Relaxed surfaces of GaFe3Si2 (P-3m1)

Miller indices refer to the conventional cell with roughly a = 4.0 Å, c = 4.9 Å. A slab's termination, or an adsorbate's site, needn't be the most stable one. Unless it was free, the lattice is the bulk crystal's, which may come from another functional.

A (11-20) slab (18 Fe, 6 Ga and 12 Si atoms), relaxed in r2SCAN:
36
Lattice="4.816 0 0 0 6.7638 0 0 0 23.9028" pbc="T T F"
Ga 0 0 6.758
Fe 2.408 0 7.129
Si 3.246 2.239 7.099
Fe 0.868 2.27 7.088
Si 1.57 4.525 7.099
Fe 3.948 4.494 7.088
Si 1.592 1.123 9
Fe 3.982 1.114 9.038
Ga 0 3.382 9.017
Fe 0.834 5.65 9.038
Si 3.224 5.641 9
Fe 2.408 3.382 9.064
Ga 0 0 10.988
Fe 2.408 0 10.977
Si 3.226 2.245 10.973
Fe 0.862 2.253 10.972
Si 1.59 4.519 10.973
Fe 3.954 4.511 10.972
Si 1.59 1.137 12.93
Fe 3.954 1.129 12.931
Ga 0 3.382 12.915
Fe 2.408 3.382 12.926
Fe 0.862 5.635 12.931
Si 3.226 5.627 12.93
Fe 2.408 0 14.839
Ga 0 0 14.886
Fe 0.834 2.268 14.865
Si 3.224 2.259 14.903
Si 1.592 4.505 14.903
Fe 3.982 4.496 14.865
Si 1.57 1.143 16.804
Fe 3.948 1.112 16.814
Fe 2.408 3.382 16.773
Si 3.246 5.621 16.804
Fe 0.868 5.651 16.814
Ga 0 3.382 17.145

A (10-12) slab (18 Fe, 6 Ga and 12 Si atoms), relaxed in r2SCAN:
36
Lattice="3.9051 0 0 0 8.3032 0 0 0 24.0375" pbc="T T F"
Ga 0 2.817 6.837
Si 0 0.03 7.143
Fe 1.953 1.393 7.134
Si 0 5.567 7.135
Fe 1.953 6.919 7.149
Fe 1.953 4.248 7.178
Si 1.953 2.804 9.015
Ga 1.953 0.045 9.081
Fe 0 1.474 9.127
Fe 0 4.171 9.093
Si 1.953 5.57 9.08
Fe 0 6.931 9.079
Si 0 0.057 11.029
Fe 1.953 1.441 11.04
Si 0 2.822 11.045
Fe 1.953 4.165 10.987
Ga 0 5.577 11.043
Fe 1.953 7.003 11.083
Si 1.953 0.059 13.008
Fe 0 1.416 12.954
Ga 1.953 2.842 12.994
Si 1.953 5.596 12.992
Fe 0 6.978 12.998
Fe 0 4.254 13.05
Fe 1.953 4.247 14.945
Fe 1.953 6.945 14.911
Ga 0 0.071 14.956
Fe 1.953 1.488 14.958
Si 0 2.849 14.958
Si 0 5.615 15.023
Si 1.953 0.085 16.895
Fe 0 1.5 16.889
Si 1.953 2.851 16.902
Fe 0 4.171 16.859
Fe 0 7.025 16.904
Ga 1.953 5.601 17.201

A (22-41) slab (33 Fe, 11 Ga and 22 Si atoms), relaxed in r2SCAN with the first 26 atoms held:
66
Lattice="6.7638 0 0 3.3819 9.8279 0 0 0 24.4946" pbc="T T F"
Si 5.637 5.898 10.258
Fe 3.382 6.692 10.419
Si 7.891 7.486 10.58
Fe 5.637 8.211 10.727
Ga 3.382 9.052 10.897
Fe 4.509 0.065 11.068
Si 2.255 0.79 11.215
Fe 6.764 1.584 11.376
Si 4.509 2.378 11.537
Fe 2.255 3.104 11.684
Ga 6.764 3.944 11.854
Fe 4.509 4.785 12.024
Si 2.255 5.51 12.172
Fe 6.764 6.304 12.332
Si 4.509 7.098 12.493
Fe 9.018 7.824 12.64
Ga 6.764 8.664 12.811
Fe 4.509 9.505 12.981
Si 5.637 0.402 13.128
Fe 3.382 1.196 13.289
Si 1.127 1.99 13.45
Fe 5.637 2.716 13.597
Ga 3.382 3.556 13.768
Fe 7.891 4.397 13.938
Si 5.637 5.122 14.085
Fe 3.382 5.916 14.246
Ga 6.638 0.093 7.018
Fe 4.471 1.048 7.295
Si 2.238 1.669 7.492
Fe 6.799 2.397 7.631
Ga 6.782 4.797 7.69
Si 4.551 3.251 7.76
Fe 2.288 3.94 7.888
Fe 4.508 5.563 8.225
Si 2.253 6.283 8.353
Fe 6.768 7.023 8.576
Si 4.502 7.844 8.696
Fe 9.029 8.61 8.758
Ga 6.748 9.39 8.764
Fe 1.122 0.424 9.158
Si 5.622 1.208 9.309
Fe 3.372 1.948 9.528
Si 1.136 2.803 9.621
Fe 5.654 3.522 9.803
Ga 3.387 4.332 9.952
Fe 7.89 5.159 10.125
Si 7.888 6.726 14.422
Fe 5.643 7.453 14.537
Ga 3.378 8.27 14.712
Fe 7.88 9.094 14.874
Si 5.628 9.796 15.04
Fe 6.769 0.828 15.145
Si 4.507 1.619 15.307
Fe 2.277 2.344 15.561
Ga 6.813 3.222 15.905
Fe 4.534 3.967 15.878
Si 2.282 4.727 15.972
Fe 6.767 5.605 16.099
Si 4.523 6.307 16.3
Fe 9.039 7.026 16.445
Fe 4.513 8.65 16.769
Si 9.045 9.338 16.901
Fe 3.423 0.49 16.989
Ga 6.799 7.873 16.963
Si 1.098 1.094 17.167
Fe 5.515 1.748 17.298

A (10-13) slab (48 Fe, 16 Ga and 32 Si atoms), relaxed in r2SCAN:
96
Lattice="3.9051 0 0 0 22.4616 0 0 0 25.7419" pbc="T T F"
Ga 0 22.407 7.049
Fe 1.953 1.456 7.442
Fe 0 12.777 7.495
Si 0 2.737 7.596
Si 1.953 13.979 7.589
Fe 1.953 4.059 7.837
Fe 0 15.319 7.85
Si 0 5.438 8.071
Si 1.953 16.712 8.068
Ga 0 8.232 8.24
Ga 1.953 19.492 8.169
Fe 1.953 6.779 8.282
Fe 0 18.05 8.311
Fe 1.953 9.599 8.806
Fe 0 20.752 8.829
Si 0 10.934 8.958
Si 1.953 22.126 8.969
Fe 1.953 12.215 9.206
Fe 0 1.005 9.296
Si 1.953 2.389 9.534
Si 0 13.65 9.553
Fe 0 3.73 9.747
Fe 1.953 14.977 9.732
Ga 1.953 5.124 9.982
Ga 0 16.372 9.993
Fe 0 6.527 10.26
Fe 1.953 17.763 10.271
Si 1.953 7.856 10.371
Si 0 19.064 10.434
Fe 0 9.204 10.664
Fe 1.953 20.433 10.69
Si 1.953 10.56 10.919
Si 0 21.783 10.943
Fe 0 11.902 11.135
Fe 1.953 0.665 11.155
Ga 1.953 13.276 11.407
Ga 0 2.047 11.451
Fe 1.953 3.448 11.726
Fe 0 14.683 11.717
Si 0 4.797 11.899
Si 1.953 16.034 11.895
Fe 1.953 6.163 12.136
Fe 0 17.392 12.16
Si 0 7.531 12.37
Si 1.953 18.762 12.391
Fe 1.953 8.86 12.543
Fe 0 20.089 12.59
Ga 0 10.24 12.861
Ga 1.953 21.472 12.881
Fe 0 0.391 13.199
Fe 1.953 11.623 13.152
Si 1.953 1.719 13.372
Si 0 12.95 13.351
Fe 0 3.088 13.606
Fe 1.953 14.32 13.582
Si 1.953 4.454 13.842
Si 0 15.678 13.847
Fe 0 5.802 14.016
Fe 1.953 17.029 14.025
Ga 1.953 7.204 14.291
Ga 0 18.437 14.335
Fe 0 8.586 14.587
Fe 1.953 19.81 14.607
Si 1.953 9.93 14.799
Si 0 21.152 14.823
Fe 1.953 0.047 15.078
Fe 0 11.279 15.052
Si 1.953 12.648 15.308
Si 0 1.395 15.371
Fe 1.953 2.724 15.482
Fe 0 13.95 15.471
Ga 1.953 15.34 15.749
Ga 0 4.127 15.76
Fe 1.953 5.521 15.995
Fe 0 16.736 16.009
Si 0 6.862 16.208
Si 1.953 18.062 16.189
Fe 1.953 8.245 16.446
Fe 0 19.497 16.536
Si 0 9.586 16.773
Si 1.953 20.778 16.783
Fe 1.953 10.96 16.913
Fe 0 22.114 16.936
Fe 1.953 13.663 17.431
Ga 1.953 1.019 17.502
Fe 0 2.472 17.459
Ga 0 12.221 17.573
Si 1.953 3.813 17.671
Si 0 15.001 17.673
Fe 0 5.192 17.905
Fe 1.953 16.393 17.892
Si 1.953 6.514 18.146
Si 0 17.734 18.153
Fe 1.953 18.935 18.247
Fe 0 7.795 18.3
Ga 1.953 9.306 18.693

A (10-13) slab (24 Fe, 8 Ga and 16 Si atoms), relaxed in r2SCAN with the first 18 atoms held:
48
Lattice="3.9051 0 0 1.9526 11.2308 0 0 0 25.4505" pbc="T T F"
Si 3.905 7.519 10.652
Fe 1.953 8.855 10.838
Ga 3.905 10.241 11.129
Fe 3.905 0.396 11.421
Si 1.953 1.732 11.606
Fe 3.905 3.098 11.854
Si 1.953 4.463 12.103
Fe 3.905 5.799 12.288
Ga 1.953 7.186 12.58
Fe 3.905 8.572 12.871
Si 1.953 9.908 13.056
Fe 1.953 0.043 13.305
Si 3.905 1.408 13.553
Fe 1.953 2.744 13.738
Ga 3.905 4.13 14.03
Fe 1.953 5.517 14.321
Si 3.905 6.852 14.507
Fe 1.953 8.218 14.755
Fe 1.953 9.71 7.202
Si 3.905 10.905 7.299
Fe 3.905 1.015 7.549
Si 1.953 2.399 7.78
Fe 3.905 3.743 7.995
Ga 1.953 5.192 7.971
Fe 3.905 6.551 8.538
Si 1.953 7.881 8.679
Fe 3.905 9.159 8.925
Si 1.953 10.593 9.259
Fe 1.953 0.69 9.439
Ga 3.905 2.086 9.691
Fe 1.953 3.476 9.979
Si 3.905 4.806 10.099
Fe 1.953 6.149 10.398
Si 3.905 9.593 15.022
Fe 1.953 10.895 15.179
Ga 1.953 1.062 15.471
Fe 3.905 2.452 15.723
Si 1.953 3.792 15.941
Fe 3.905 5.179 16.178
Si 1.953 6.527 16.496
Fe 3.905 7.899 16.62
Fe 3.905 10.605 17.138
Ga 1.953 9.162 17.284
Si 3.905 0.705 17.385
Fe 1.953 2.104 17.62
Si 3.905 3.437 17.868
Fe 1.953 4.727 18.031
Ga 3.905 6.253 18.411

A (21-31) slab (54 Fe, 18 Ga and 36 Si atoms), relaxed in r2SCAN:
108
Lattice="6.2003 0 0 0.1029 16.6061 0 0 0 25.2592" pbc="T T F"
Si 2.86 15.458 7.246
Fe 1.871 0.943 7.381
Ga 3.657 2.703 7.439
Si 2.624 7.458 7.443
Ga 3.731 10.885 7.421
Fe 3.288 5.123 7.589
Fe 3.4 13.253 7.696
Fe 4.364 0.421 7.948
Fe 4.47 8.708 7.963
Si 5.025 6.489 8.147
Si 5.119 14.814 8.112
Fe 5.486 4.167 8.375
Fe 5.544 12.455 8.363
Si 6.159 1.928 8.464
Si 0.092 10.18 8.49
Ga 1.286 13.84 8.649
Fe 0.788 16.244 8.645
Ga 1.24 5.522 8.701
Fe 0.709 7.907 8.701
Fe 1.828 3.224 9.04
Fe 1.914 11.56 9.039
Si 2.57 9.266 9.295
Si 2.597 0.974 9.454
Fe 3.123 6.929 9.617
Fe 3.174 15.218 9.593
Si 3.717 4.625 9.779
Si 3.812 12.918 9.857
Fe 4.407 2.351 9.975
Fe 4.443 10.632 9.958
Ga 4.98 -0.002 10.182
Ga 5.018 8.309 10.208
Fe 5.612 5.975 10.362
Fe 5.683 14.274 10.351
Si 0.05 3.714 10.557
Si 0.092 11.996 10.55
Fe 0.642 1.384 10.766
Fe 0.7 9.699 10.77
Si 1.275 7.387 10.951
Si 1.345 15.682 10.963
Fe 1.925 5.126 11.188
Fe 1.979 13.425 11.188
Ga 2.49 2.798 11.353
Ga 2.553 11.086 11.361
Fe 3.082 0.439 11.624
Fe 3.115 8.746 11.603
Si 3.791 6.467 11.834
Si 3.845 14.767 11.827
Fe 4.377 4.164 12.013
Fe 4.436 12.463 12.028
Si 4.982 1.854 12.211
Si 5.026 10.15 12.201
Fe 5.75 16.195 12.443
Fe 5.7 7.89 12.456
Ga 0.05 5.546 12.63
Ga 0.105 13.853 12.629
Fe 0.605 3.205 12.817
Fe 0.654 11.509 12.804
Si 1.27 0.939 13.049
Si 1.329 9.249 13.058
Fe 1.919 6.937 13.231
Fe 1.978 15.235 13.246
Si 2.51 4.632 13.432
Si 2.563 12.932 13.425
Fe 3.169 2.354 13.635
Fe 3.24 10.653 13.657
Ga 3.802 8.313 13.898
Ga 3.864 16.601 13.906
Fe 4.376 5.974 14.071
Fe 4.429 14.273 14.071
Si 5.01 3.717 14.296
Si 5.08 12.012 14.308
Fe 5.609 1.41 14.493
Fe 5.655 9.7 14.489
Si 0.063 7.403 14.709
Si 0.104 15.685 14.702
Fe 0.672 5.125 14.908
Fe 0.742 13.424 14.898
Ga 1.271 2.795 15.077
Ga 1.337 11.09 15.052
Fe 1.844 0.442 15.284
Fe 1.912 8.768 15.301
Si 2.543 6.482 15.402
Si 2.638 14.774 15.48
Fe 3.231 12.47 15.642
Fe 3.181 4.181 15.666
Si 3.655 1.819 15.805
Si 3.785 10.134 15.964
Fe 4.44 7.839 16.22
Fe 4.527 16.175 16.219
Fe 5.567 3.155 16.615
Ga 5.068 5.559 16.611
Fe 5.646 11.493 16.559
Ga 5.114 13.877 16.558
Si 0.093 0.866 16.795
Si 0.062 9.219 16.769
Fe 0.811 6.945 16.897
Fe 0.869 15.232 16.885
Si 1.236 4.586 17.147
Si 1.33 12.91 17.112
Fe 1.888 2.372 17.311
Fe 1.885 10.691 17.296
Fe 2.954 6.146 17.563
Fe 3.066 14.276 17.67
Ga 2.595 0.091 17.82
Ga 2.624 8.514 17.838
Si 3.731 11.942 17.817
Fe 4.38 1.85 17.878
Si 3.495 3.941 18.013

A (10-11) slab (30 Fe, 10 Ga and 20 Si atoms), relaxed in r2SCAN:
60
Lattice="6.2003 0 0 -2.4595 7.4128 0 0 0 27.9784" pbc="T T F"
Fe 1.407 0.458 7.335
Si -0.01 2.256 7.606
Si -1.133 5.595 7.604
Ga 3.691 1.189 8.07
Fe 4.37 3.51 8.118
Ga 2.403 4.945 8.115
Fe 3.234 7.234 8.112
Fe 1.921 2.676 8.851
Fe 0.654 6.417 8.867
Si 0.076 4.137 9.351
Si 1.29 0.434 9.525
Fe 5.581 1.845 9.86
Fe -1.845 5.565 9.866
Si 3.751 3.306 10.31
Si 2.519 7.003 10.317
Fe 1.948 4.762 10.749
Fe 3.189 1.056 10.785
Ga 1.284 2.492 11.193
Ga 0.057 6.182 11.205
Fe -0.614 3.909 11.643
Fe 0.616 0.206 11.693
Si 5.012 1.664 12.162
Si 3.77 5.364 12.152
Fe 3.148 3.103 12.605
Fe 1.92 6.808 12.61
Si 1.296 4.546 13.037
Si 2.527 0.836 13.051
Fe 0.726 2.297 13.553
Fe -0.506 6.005 13.559
Ga 0.047 0.015 14.007
Ga -1.173 3.726 13.971
Fe 4.347 1.443 14.426
Fe 3.119 5.148 14.419
Si 2.546 2.904 14.928
Si 1.318 6.607 14.941
Fe 1.926 0.637 15.373
Fe 0.694 4.345 15.368
Si 0.062 2.077 15.817
Si -1.156 5.789 15.827
Fe 4.457 3.535 16.285
Fe 3.228 7.244 16.335
Ga 3.79 1.249 16.785
Ga 2.557 4.971 16.774
Fe 1.885 2.684 17.193
Fe 0.665 6.391 17.23
Si 1.322 0.435 17.668
Si 0.095 4.151 17.661
Fe -0.508 1.896 18.118
Fe -1.741 5.588 18.113
Si 3.783 3.306 18.453
Si 2.538 7.016 18.627
Fe 3.152 1.064 19.127
Fe 1.96 4.737 19.112
Fe 0.704 0.23 19.86
Ga 1.383 2.552 19.909
Fe -0.62 3.919 19.867
Ga 0.211 6.209 19.863
Si 5.083 1.485 20.373
Si 3.747 5.559 20.374
Fe 3.667 3.282 20.644

A (20-21) slab (42 Fe, 14 Ga and 28 Si atoms), relaxed in r2SCAN:
84
Lattice="7.8102 0 0 1.9526 10.2084 0 0 0 25.3083" pbc="T T F"
Fe 7.8 2.012 7.459
Ga 3.909 4.2 7.509
Fe 2.18 5.885 7.453
Fe 5.623 5.899 7.457
Ga 7.806 4.581 7.58
Si 2.132 1.199 7.866
Si 5.669 1.196 7.853
Si 1.887 8.094 7.874
Si 5.929 8.103 7.86
Fe 7.817 0.135 8.612
Fe 1.902 3.414 8.605
Fe 5.909 3.407 8.603
Fe 3.9 6.66 8.558
Fe 3.902 0.063 8.692
Fe 7.815 6.767 8.671
Ga 3.891 9.052 9.261
Ga 7.827 9.082 9.332
Si 3.901 2.35 9.416
Si 7.819 2.362 9.613
Si 1.898 5.637 9.599
Si 5.912 5.638 9.598
Fe 5.864 1.128 10.245
Fe 1.974 7.93 10.24
Fe 5.834 7.922 10.234
Fe 1.949 1.132 10.251
Fe 3.902 4.624 10.258
Fe 7.812 4.595 10.341
Si 0.007 0.01 11.028
Si 3.899 0.002 11.033
Ga 5.836 3.41 11.031
Ga 1.973 3.41 11.054
Si 3.907 6.845 11.078
Si 7.807 6.864 11.058
Fe 3.904 2.236 11.824
Fe 7.813 9.143 11.849
Fe 3.902 9.15 11.835
Fe 7.812 2.246 11.875
Fe 1.955 5.7 11.889
Fe 5.855 5.697 11.886
Si 5.856 1.157 12.629
Si 3.903 4.566 12.646
Ga 5.852 7.967 12.65
Si 1.954 1.161 12.662
Si 7.812 4.57 12.679
Ga 1.958 7.968 12.659
Fe 3.903 0.027 13.419
Fe 7.812 0.029 13.422
Fe 5.856 3.481 13.433
Fe 1.954 3.491 13.484
Fe 3.908 6.785 13.473
Fe 7.808 6.793 13.459
Si 3.903 9.09 14.23
Ga 3.884 2.317 14.254
Ga 7.832 2.317 14.277
Si 1.959 5.724 14.276
Si 5.85 5.717 14.28
Si 7.813 9.072 14.251
Fe 1.955 1.103 15.05
Fe 5.856 1.132 14.967
Fe 3.908 4.595 15.057
Fe 7.804 4.599 15.063
Fe 1.976 8.014 15.075
Fe 5.836 8.005 15.068
Si 3.96 0.09 15.709
Si 7.756 0.089 15.71
Si 5.849 3.365 15.695
Si 1.957 3.377 15.892
Ga 3.919 6.883 16.047
Ga 7.794 6.853 15.977
Fe 1.955 5.664 16.616
Fe 7.806 9.169 16.638
Fe 3.955 2.313 16.704
Fe 7.759 2.32 16.705
Fe 5.851 5.592 16.696
Fe 3.91 9.276 16.75
Si 3.726 4.527 17.442
Si 1.881 7.832 17.449
Si 5.923 7.841 17.434
Si 7.999 4.531 17.455
Ga 5.862 1.146 17.728
Ga 1.949 1.527 17.799
Fe 5.867 3.715 17.849
Fe 2.187 10.036 17.852
Fe 5.63 10.051 17.856

A (10-10) slab (30 Fe, 10 Ga and 20 Si atoms), relaxed in r2SCAN:
60
Lattice="4.816 0 0 0 7.8102 0 0 0 31.0496" pbc="T T F"
Ga 0.149 0 6.897
Fe 2.561 0 7.302
Si 1.541 1.905 8.204
Fe 3.947 1.912 8.21
Si 1.544 5.905 8.204
Fe 3.949 5.895 8.209
Fe 0.856 3.905 9.188
Si 3.255 3.904 9.261
Fe 0.824 -0.001 9.389
Si 3.227 7.809 9.416
Ga 4.812 1.975 10.448
Ga 4.813 5.835 10.448
Fe 2.404 1.975 10.456
Fe 2.404 5.834 10.457
Si 1.587 3.905 11.542
Si 1.597 -0.001 11.587
Fe 3.958 0 11.597
Fe 3.953 3.905 11.578
Fe 0.855 1.96 12.701
Si 3.214 1.955 12.71
Fe 0.855 5.849 12.702
Si 3.214 5.855 12.711
Fe 2.407 0 13.834
Ga 0 3.906 13.834
Fe 2.407 3.905 13.83
Ga 0.003 7.809 13.839
Si 1.597 1.954 14.959
Fe 3.957 1.953 14.96
Si 1.598 5.856 14.962
Fe 3.957 5.857 14.962
Fe 0.859 -0.001 16.089
Fe 0.859 3.906 16.088
Si 3.218 3.907 16.087
Si 3.219 7.808 16.09
Fe 2.409 1.952 17.216
Ga 4.813 1.954 17.211
Ga 0 5.857 17.215
Fe 2.409 5.858 17.22
Si 1.602 3.908 18.339
Fe 3.961 3.914 18.348
Si 1.602 7.808 18.339
Fe 3.961 7.802 18.348
Fe 0.858 1.953 19.452
Si 3.219 1.953 19.462
Fe 0.863 5.858 19.471
Si 3.229 5.858 19.508
Ga 0.003 3.928 20.602
Fe 2.412 3.928 20.593
Ga 0.004 7.788 20.602
Fe 2.412 7.788 20.593
Si 1.589 1.954 21.634
Fe 3.992 1.953 21.661
Si 1.561 5.859 21.788
Fe 3.96 5.857 21.861
Fe 0.869 0.04 22.84
Si 3.274 0.048 22.846
Fe 0.867 3.868 22.841
Si 3.272 3.858 22.846
Fe 2.255 1.952 23.748
Ga 4.667 1.952 24.153

A (0001) slab (18 Fe, 6 Ga and 12 Si atoms), relaxed in r2SCAN with the first 14 atoms held:
36
Lattice="3.9051 0 0 0 6.7638 0 0 0 28.588" pbc="T T F"
Fe 1.953 1.127 11.886
Fe 0 4.509 11.886
Si 0 2.255 12.626
Si 1.953 5.637 12.626
Fe 0 0 13.436
Fe 1.953 3.382 13.436
Si 1.953 1.127 14.246
Si 0 4.509 14.246
Fe 0 2.255 14.987
Fe 1.953 5.637 14.987
Ga 0 0 15.844
Ga 1.953 3.382 15.844
Fe 1.953 1.127 16.702
Fe 0 4.509 16.702
Fe 1.953 1.14 7.308
Si 0 2.302 7.767
Si 1.953 5.641 7.861
Fe 0 0.015 8.586
Fe 1.953 3.398 8.564
Si 0 4.532 9.37
Si 1.953 1.104 9.518
Fe 0 2.273 10.179
Fe 1.953 5.617 10.184
Ga 1.953 3.387 11.017
Ga 0 6.756 11.02
Si 0 2.243 17.45
Si 1.953 5.642 17.489
Fe 0 0.008 18.283
Fe 1.953 3.363 18.25
Si 0 4.519 18.923
Si 1.953 1.098 19.11
Fe 0 2.299 19.801
Fe 1.953 5.55 19.897
Ga 0 0.154 20.83
Ga 1.953 3.148 20.948
Fe 0 4.53 21.072
